Relaxed surfaces of Ba2Nb2O5N (Pm)

Miller indices refer to the conventional cell with roughly a = 5.8 Å, b = 8.2 Å, c = 9.2 Å, beta = 108.2°. A slab's termination, or an adsorbate's site, needn't be the most stable one. Unless it was free, the lattice is the bulk crystal's, which may come from another functional.

A (010) slab with Ba10Nb4O20 beyond the crystal's formula (Ba26N8Nb20O60), relaxed in r2SCAN:
114
Lattice="5.816 0 0 -0.0485 17.4863 0 0 0 36.2631" pbc="T T F"
O 3.481 12.008 7.643
Ba 5.559 13.326 7.999
Nb 3.008 11.67 9.387
O 1.172 12.072 9.541
O 3.578 9.996 9.829
O 4.145 13.03 10.067
Ba 5.724 11.581 11.811
Ba 2.95 14.529 11.939
O 0.073 2.834 12.047
Ba 2.926 8.731 11.953
Ba 2.859 2.848 12.097
O 2.813 5.835 12.059
Ba 0.046 5.865 12.099
O 0.041 8.626 12.094
O 2.788 11.562 12.056
O -0.011 14.76 12.102
Ba -0.03 17.442 12.102
O 2.855 17.477 12.085
O 4.326 13.085 13.948
O 1.495 1.418 14.038
O 4.37 1.419 14.008
Nb 5.749 2.959 13.983
O 1.446 4.336 14.015
N 4.358 4.339 13.978
Nb 2.958 5.747 14.005
O 4.348 7.265 14.029
Nb -0.006 8.736 14.005
O 4.365 10.14 13.997
Nb 2.805 11.689 13.955
N 1.42 13.086 14.004
Nb 0.039 14.452 13.99
Nb 2.865 17.438 14.022
O 1.396 7.256 14.095
O 1.428 10.145 14.058
O 1.424 16.041 14.095
O 4.281 16.042 14.069
O 2.921 0.033 16.08
O 0.004 2.878 16.078
Ba 2.891 2.883 16.139
Ba 0.005 5.793 16.106
O 2.895 5.772 16.065
Ba 2.895 8.735 16.073
O 5.779 8.749 16.074
O 2.9 11.62 16.075
Ba 5.771 11.619 16.114
Ba 2.892 14.517 16.094
O 5.757 14.522 16.069
Ba -0.035 17.478 16.094
O 1.427 1.473 18.132
O 4.386 1.479 18.132
Nb -0.005 2.884 18.132
O 1.425 4.298 18.132
O 4.38 4.295 18.132
Nb 2.902 5.935 18.132
N 1.443 7.268 18.132
N 4.35 7.254 18.132
Nb -0.012 8.585 18.132
O 1.447 10.221 18.132
O 4.305 10.214 18.132
Nb 2.88 11.622 18.132
O 1.447 13.037 18.132
O 4.306 13.039 18.132
Nb -0.031 14.676 18.132
N 1.422 15.997 18.132
N 4.328 16.012 18.132
Nb 2.878 17.329 18.132
Ba 2.891 2.883 20.124
Ba 5.771 11.619 20.149
O 2.921 0.033 20.183
O 0.004 2.878 20.185
Ba 0.005 5.793 20.157
O 2.895 5.772 20.198
Ba 2.895 8.735 20.19
O 5.779 8.749 20.189
O 2.9 11.62 20.188
Ba 2.892 14.517 20.169
O 5.757 14.522 20.194
Ba -0.035 17.478 20.169
O 1.495 1.418 22.225
O 1.446 4.336 22.248
O 1.396 7.256 22.169
O 4.348 7.265 22.234
O 1.428 10.145 22.205
O 1.424 16.041 22.168
O 4.281 16.042 22.194
Nb 2.865 17.438 22.241
O 4.37 1.419 22.256
Nb 5.749 2.959 22.28
N 4.358 4.339 22.285
Nb 2.958 5.747 22.258
Nb -0.006 8.736 22.258
O 4.365 10.14 22.266
Nb 2.805 11.689 22.308
N 1.42 13.086 22.259
O 4.326 13.085 22.315
Nb 0.039 14.452 22.273
O 0.073 2.834 24.216
Ba 2.859 2.848 24.166
O 2.813 5.835 24.204
Ba 0.046 5.865 24.164
O 0.041 8.626 24.17
O 2.788 11.562 24.207
O -0.011 14.76 24.161
Ba -0.03 17.442 24.161
O 2.855 17.477 24.178
Ba 2.926 8.731 24.31
Ba 2.95 14.529 24.324
Ba 5.724 11.581 24.452
O 4.145 13.03 26.196
O 3.578 9.996 26.434
O 1.172 12.072 26.722
Nb 3.008 11.67 26.876
Ba 5.559 13.326 28.265
O 3.481 12.008 28.62

A (010) slab with Ba6Nb2O12 beyond the crystal's formula (Ba22N8Nb18O52), relaxed in r2SCAN:
100
Lattice="9.2064 0 0 -3.6435 11.0466 0 0 0 28.1643" pbc="T T F"
O 2.726 0.844 7.996
O 8.275 2.777 8.02
O 4.726 4.461 8.041
O 0.674 6.332 8.038
Ba 5.554 1.841 8.094
Ba 1.808 3.779 8.059
Ba 7.265 5.57 8.083
O -2.539 8.338 8.057
Ba 0.027 9.222 8.056
O 2.789 10.377 8.057
Ba 5.524 10.985 8.103
Nb 2.799 1.012 9.936
O 0.901 1.838 9.945
Nb 4.534 4.568 9.93
Nb 0.989 6.531 9.9
N 1.83 8.299 9.942
Nb 6.443 8.27 9.944
Nb 2.753 10.001 9.928
O 4.578 0.003 9.992
O 7.396 0.982 10.042
N 3.651 2.76 9.975
Nb 8.284 2.776 9.971
O 6.481 3.688 10.026
O 0.008 4.549 10.022
O 2.735 5.498 9.965
O 5.596 6.465 10.03
O 4.665 9.248 10.01
O -1.833 10.106 10.022
O -0.92 7.366 10.052
Ba 0.013 0.001 12.045
O 2.732 0.914 12.041
O -0.87 2.777 12.035
O 4.579 4.609 12.024
Ba -1.799 5.536 12.047
O 0.935 6.43 12.04
Ba 3.688 7.34 12.002
O -2.714 8.308 12.039
O 2.762 10.132 12.022
Ba 5.506 1.824 12.05
Ba 1.835 3.702 12.097
Ba -0.001 9.216 12.08
O 4.539 0.013 14.082
Nb 2.746 0.923 14.082
N 7.364 0.92 14.082
O 0.965 1.84 14.082
O 3.644 2.722 14.082
Nb 8.167 2.709 14.082
N 6.448 3.678 14.082
Nb 4.745 4.644 14.082
O 0.04 4.65 14.082
O 2.72 5.539 14.082
N 5.541 6.444 14.082
Nb 0.938 6.452 14.082
O -0.851 7.36 14.082
O 1.823 8.249 14.082
Nb 6.327 8.239 14.082
N 4.615 9.199 14.082
O -1.791 10.175 14.082
Nb 2.909 10.164 14.082
Ba 0.013 0.001 16.12
O 2.732 0.914 16.123
Ba 5.506 1.824 16.114
O -0.87 2.777 16.129
Ba 1.835 3.702 16.067
O 4.579 4.609 16.141
Ba -1.799 5.536 16.117
O 0.935 6.43 16.125
O -2.714 8.308 16.125
Ba -0.001 9.216 16.085
O 2.762 10.132 16.142
Ba 3.688 7.34 16.162
O 7.396 0.982 18.123
O 6.481 3.688 18.138
O 0.008 4.549 18.142
O 5.596 6.465 18.134
O -0.92 7.366 18.113
O -1.833 10.106 18.143
O 4.578 0.003 18.172
Nb 2.799 1.012 18.228
O 0.901 1.838 18.219
N 3.651 2.76 18.19
Nb 8.284 2.776 18.194
Nb 4.534 4.568 18.234
O 2.735 5.498 18.199
N 1.83 8.299 18.222
Nb 6.443 8.27 18.22
O 4.665 9.248 18.154
Nb 2.753 10.001 18.237
Nb 0.989 6.531 18.264
Ba 5.554 1.841 20.07
O 8.275 2.777 20.145
Ba 1.808 3.779 20.105
O 4.726 4.461 20.124
Ba 7.265 5.57 20.082
O 0.674 6.332 20.126
O -2.539 8.338 20.108
Ba 0.027 9.222 20.109
O 2.789 10.377 20.107
Ba 5.524 10.985 20.061
O 2.726 0.844 20.168

A (010) slab with Ba4NbO6 beyond the crystal's formula (Ba12N4Nb9O26), relaxed in r2SCAN:
51
Lattice="5.816 0 0 2.8837 8.7431 0 0 0 28.1643" pbc="T T F"
O 5.868 2.83 7.981
Ba 2.848 2.869 8.039
O 2.811 5.898 7.989
Ba 5.837 5.865 8.044
O 5.781 8.727 7.998
Ba 2.877 8.719 8.07
O 4.349 1.431 9.949
Nb 5.739 2.972 9.931
N 4.343 4.354 9.913
O 7.249 4.354 9.941
O 1.477 1.429 9.97
Nb 2.945 5.744 9.955
O 4.337 7.295 9.963
O 7.207 7.302 9.984
Nb 5.784 8.737 9.974
O 2.898 0.014 12
O 5.805 2.895 12.016
O 2.879 5.802 11.995
Ba 5.813 0.002 12.054
Ba 2.881 2.903 12.093
Ba 5.806 5.803 12.065
O 1.419 1.485 14.082
O 4.368 1.49 14.082
Nb 5.799 2.897 14.082
O 4.363 4.314 14.082
O 7.23 4.313 14.082
Nb 2.89 5.947 14.082
N 4.336 7.272 14.082
N 7.244 7.284 14.082
Nb 5.794 8.606 14.082
Ba 5.813 0.002 16.11
Ba 2.881 2.903 16.072
O 5.805 2.895 16.148
Ba 5.806 5.803 16.099
O 2.898 0.014 16.164
O 2.879 5.802 16.169
O 1.477 1.429 18.194
O 4.349 1.431 18.216
Nb 5.739 2.972 18.233
O 7.249 4.354 18.223
Nb 2.945 5.744 18.21
O 4.337 7.295 18.201
O 7.207 7.302 18.18
Nb 5.784 8.737 18.19
N 4.343 4.354 18.251
Ba 2.848 2.869 20.126
Ba 5.837 5.865 20.12
Ba 2.877 8.719 20.094
O 5.868 2.83 20.183
O 2.811 5.898 20.176
O 5.781 8.727 20.166

A (010) slab with Ba4NO5 beyond the crystal's formula (Ba22N10Nb18O50), relaxed in r2SCAN:
100
Lattice="9.2064 0 0 -3.6435 11.0466 0 0 0 28.1254" pbc="T T F"
O 2.754 0.932 7.996
O -0.827 2.807 7.971
O 4.538 4.363 8.016
Ba -1.831 5.558 8.02
O 0.752 6.41 8.024
O -2.451 8.378 8.01
O 2.64 10.29 8.013
Ba -3.623 11.015 8.024
Ba 5.48 1.833 8.058
Ba 1.856 3.747 8.092
Ba 0.114 9.186 8.083
Nb 2.744 0.924 9.925
Nb 8.148 2.726 9.904
Nb 4.709 4.684 9.875
N 5.567 6.432 9.923
Nb 0.961 6.468 9.893
Nb 6.333 8.227 9.853
N 4.649 9.234 9.944
Nb 2.934 10.13 9.879
O 4.517 0.022 10.024
N 7.375 0.929 9.961
O 0.961 1.842 9.978
O 3.622 2.708 10.048
N 6.444 3.683 9.966
O 0.031 4.645 10.005
O 2.688 5.486 10.029
O 1.779 8.277 10.041
O -1.795 10.192 10.002
O -0.851 7.356 10.066
Ba 9.203 0.002 12.04
Ba 5.521 1.822 12.013
Ba 1.811 3.704 11.999
Ba -1.808 5.536 12.025
Ba 3.703 7.349 11.955
Ba -0.018 9.218 11.999
O 2.714 0.895 12.065
O -0.885 2.777 12.056
O 4.593 4.628 12.058
O 0.921 6.414 12.074
O -2.733 8.297 12.056
O 2.777 10.153 12.057
O 4.579 0.002 14.063
Nb 2.798 1.021 14.063
O 7.377 0.978 14.063
O 0.9 1.845 14.063
N 3.67 2.762 14.063
Nb 8.284 2.769 14.063
O 6.465 3.687 14.063
Nb 4.553 4.533 14.063
O -0.008 4.564 14.063
O 2.767 5.528 14.063
Nb 0.987 6.525 14.063
O 5.547 6.491 14.063
O -0.926 7.37 14.063
N 1.858 8.289 14.063
Nb 6.457 8.285 14.063
O 4.634 9.208 14.063
Nb 2.722 10.029 14.063
O -1.844 10.082 14.063
Ba 9.203 0.002 16.085
O 2.714 0.895 16.06
Ba 5.521 1.822 16.112
O -0.885 2.777 16.069
Ba 1.811 3.704 16.127
O 4.593 4.628 16.068
Ba -1.808 5.536 16.101
O 0.921 6.414 16.052
O -2.733 8.297 16.069
Ba -0.018 9.218 16.126
O 2.777 10.153 16.068
Ba 3.703 7.349 16.17
O 4.517 0.022 18.102
O 0.961 1.842 18.147
O 3.622 2.708 18.078
O 0.031 4.645 18.12
O 2.688 5.486 18.096
O -0.851 7.356 18.06
O 1.779 8.277 18.084
O -1.795 10.192 18.123
Nb 2.744 0.924 18.2
N 7.375 0.929 18.164
Nb 8.148 2.726 18.222
N 6.444 3.683 18.159
N 5.567 6.432 18.202
Nb 0.961 6.468 18.233
N 4.649 9.234 18.181
Nb 2.934 10.13 18.246
Nb 4.709 4.684 18.25
Nb 6.333 8.227 18.272
Ba 1.856 3.747 20.034
Ba 0.114 9.186 20.043
O 2.754 0.932 20.13
Ba 5.48 1.833 20.067
O 4.538 4.363 20.11
Ba -1.831 5.558 20.105
O 0.752 6.41 20.101
O -2.451 8.378 20.116
O 2.64 10.29 20.112
Ba -3.623 11.015 20.101
O -0.827 2.807 20.155

A (010) slab with Ba4NNbO5 beyond the crystal's formula (Ba12N5Nb9O25), relaxed in r2SCAN:
51
Lattice="5.816 0 0 2.8837 8.7431 0 0 0 28.1254" pbc="T T F"
Ba 5.813 0.044 8.023
O 2.897 0.12 7.951
O 5.795 2.906 7.986
O 2.887 5.684 7.958
Ba 5.791 5.757 8.025
Ba 2.892 2.909 8.073
Nb 2.886 5.945 9.915
N 4.338 7.274 9.905
N 7.244 7.281 9.895
Nb 5.79 8.608 9.901
O 1.413 1.486 9.961
O 4.372 1.489 9.972
Nb 5.799 2.901 9.95
O 4.369 4.316 9.977
O 7.224 4.316 9.973
O 2.899 0.008 12.019
Ba 2.876 2.894 12.001
O 5.812 2.888 12.014
O 2.872 5.814 12.009
Ba 5.808 5.825 12.017
Ba 8.695 8.734 12.035
O 1.478 1.428 14.063
O 4.355 1.436 14.063
Nb 5.735 2.973 14.063
N 4.341 4.353 14.063
O 7.249 4.353 14.063
Nb 2.945 5.742 14.063
O 4.329 7.293 14.063
O 7.207 7.304 14.063
Nb 5.784 8.741 14.063
O 2.899 0.008 16.107
Ba 2.876 2.894 16.125
O 5.812 2.888 16.111
O 2.872 5.814 16.116
Ba 5.808 5.825 16.108
Ba 8.695 8.734 16.09
O 4.369 4.316 18.149
O 1.413 1.486 18.165
O 4.372 1.489 18.153
Nb 5.799 2.901 18.175
O 7.224 4.316 18.152
Nb 2.886 5.945 18.21
N 4.338 7.274 18.221
N 7.244 7.281 18.23
Nb 5.79 8.608 18.225
Ba 5.813 0.044 20.102
Ba 2.892 2.909 20.052
O 5.795 2.906 20.139
Ba 5.791 5.757 20.1
O 2.897 0.12 20.175
O 2.887 5.684 20.167

A (010) slab with Ba2NbO6 beyond the crystal's formula (Ba10N4Nb9O26), relaxed in r2SCAN:
49
Lattice="5.816 0 0 2.8837 8.7431 0 0 0 28.1643" pbc="T T F"
O 2.926 0.198 8.05
O 5.824 2.631 8.037
Ba 2.83 2.969 8.006
O 2.812 5.865 8.075
Ba 2.852 8.615 8.052
Nb 5.74 2.995 9.879
Nb 2.969 5.743 9.882
Nb 5.791 8.715 9.906
O 1.459 4.294 10.018
N 4.324 4.323 9.965
O 4.315 7.334 10.038
O 1.488 1.421 10.053
O 4.354 1.436 10.052
O 7.246 7.381 10.07
Ba 0.025 0.04 12.014
Ba 5.852 5.807 11.961
O 2.888 0.038 12.08
Ba 2.884 2.881 12.062
O 5.78 2.895 12.066
O 2.858 5.781 12.071
O 1.352 1.508 14.082
O 4.322 1.492 14.082
Nb 5.823 2.916 14.082
O 4.314 4.318 14.082
O 7.162 4.314 14.082
Nb 2.99 5.95 14.082
N 4.335 7.259 14.082
N 7.239 7.289 14.082
Nb 5.891 8.594 14.082
O 2.888 0.038 16.084
Ba 2.884 2.881 16.102
O 5.78 2.895 16.098
O 2.858 5.781 16.093
Ba 0.025 0.04 16.151
Ba 5.852 5.807 16.203
O 1.488 1.421 18.111
O 4.354 1.436 18.112
O 1.459 4.294 18.147
O 4.315 7.334 18.127
O 7.246 7.381 18.094
N 4.324 4.323 18.199
Nb 5.74 2.995 18.285
Nb 2.969 5.743 18.282
Nb 5.791 8.715 18.259
O 2.926 0.198 20.115
O 5.824 2.631 20.127
O 2.812 5.865 20.09
Ba 2.852 8.615 20.113
Ba 2.83 2.969 20.158
